Relaxed surfaces of AsScF2Ca (P3m1)

Miller indices refer to the conventional cell with roughly a = 3.8 Å, c = 6.3 Å. A slab's termination, or an adsorbate's site, needn't be the most stable one. Unless it was free, the lattice is the bulk crystal's, which may come from another functional.

A (01-11) slab (5 As, 5 Ca, 10 F and 5 Sc atoms), relaxed in r2SCAN with the first 7 atoms held:
25
Lattice="3.9036 0 0 -1.9518 7.2521 0 0 0 28.6045" pbc="T T F"
F 1.952 4.571 12.122
F 1.952 6.806 13.492
Ca 1.952 0.918 14.046
As 0 3.09 14.176
Sc 1.952 4.896 14.498
F 0 6.146 15.113
F 1.952 1.13 16.482
F 1.952 3.583 7.624
Ca 0 4.975 8.016
As 1.952 7.212 8.024
Sc 1.952 1.685 8.58
F 0 3.035 9.278
F 0 5.258 10.487
Ca 1.952 6.586 10.957
As 1.952 1.499 11.248
Sc 0 3.314 11.431
Ca 0 2.545 16.949
As 1.952 4.706 17.202
Sc 0 6.456 17.461
F 0 0.538 18.138
F 0 2.778 19.39
Ca 1.952 4.07 20
Sc 0 0.802 20.193
As 0 6.26 20.285
F 1.952 1.972 20.913

A (11-20) slab (6 As, 6 Ca, 12 F and 6 Sc atoms), relaxed in r2SCAN with the first 10 atoms held:
30
Lattice="6.416 0 0 0 6.7612 0 0 0 24.7789" pbc="T T F"
As 6.346 0 11.414
F 2.198 2.254 11.414
Ca 4.485 2.254 11.414
Sc 1.378 4.507 11.414
F 3.537 4.507 11.414
Sc 1.378 1.127 13.365
F 3.537 1.127 13.365
As 6.346 3.381 13.365
F 2.198 5.634 13.365
Ca 4.485 5.634 13.365
As 0.095 6.708 7.27
Ca 4.426 2.277 7.553
F 3.585 4.561 7.564
F 2.184 2.537 7.65
Sc 1.524 4.626 7.885
Sc 1.339 1.127 9.293
F 3.53 1.104 9.345
Ca 4.592 5.699 9.336
As 6.277 3.358 9.447
F 2.236 5.599 9.537
F 2.236 2.219 15.242
As 6.277 6.738 15.332
Ca 4.592 2.319 15.443
F 3.53 4.485 15.434
Sc 1.339 4.507 15.486
Sc 1.524 1.246 16.894
F 2.184 5.918 17.129
F 3.585 1.181 17.215
Ca 4.426 5.657 17.226
As 0.095 3.327 17.509

A (0001) slab (4 As, 4 Ca, 8 F and 4 Sc atoms), relaxed in r2SCAN with the first 8 atoms held:
20
Lattice="3.9036 0 0 0 6.7612 0 0 0 26.5127" pbc="T T F"
Sc 0 2.254 11.767
Sc 1.952 5.634 11.767
F 1.952 1.127 12.587
F 0 4.507 12.587
F 0 2.254 13.926
F 1.952 5.634 13.926
Ca 1.952 1.127 14.875
Ca 0 4.507 14.875
F 0 2.253 7.619
F 1.952 5.634 7.619
Ca 1.952 1.126 8.424
Ca 0 4.507 8.424
As 0 -0.001 10.345
As 1.952 3.38 10.345
As 1.766 3.366 16.812
As 0.186 6.747 16.812
Sc 3.562 2.29 18.234
Sc 2.293 5.671 18.234
F 2.471 0.827 19.296
F 3.385 4.208 19.296

A (01-12) slab (6 As, 6 Ca, 12 F and 6 Sc atoms), relaxed in r2SCAN with the first 10 atoms held:
30
Lattice="3.9036 0 0 0 9.3209 0 0 0 27.5034" pbc="T T F"
Sc 1.952 6.67 12.164
F 0 8.052 12.345
As 0 4.856 12.439
F 0 1.288 12.925
Ca 1.952 2.758 13.012
Sc 0 9.122 14.491
F 1.952 1.183 14.672
As 1.952 7.308 14.766
F 1.952 3.74 15.252
Ca 0 5.21 15.339
As 0.135 9.303 7.628
F 3.349 3.435 7.718
Sc 2.181 1.712 7.756
Ca 2.032 7.212 8.35
F 0.077 5.937 8.413
Sc 3.75 4.27 9.725
F 2.028 5.616 10.037
As 1.853 2.428 10.207
Ca 3.892 0.291 10.648
F 1.955 8.151 10.58
Sc 1.973 2.205 16.752
F 0.111 3.537 16.948
As 0.044 0.435 17.117
F 2.461 5.466 17.42
Ca 2.059 7.667 17.923
Sc 3.853 4.524 18.752
F 0.258 6.549 18.952
As 1.955 3.047 19.623
Ca 0.042 0.836 19.91
F 2.015 8.914 19.937
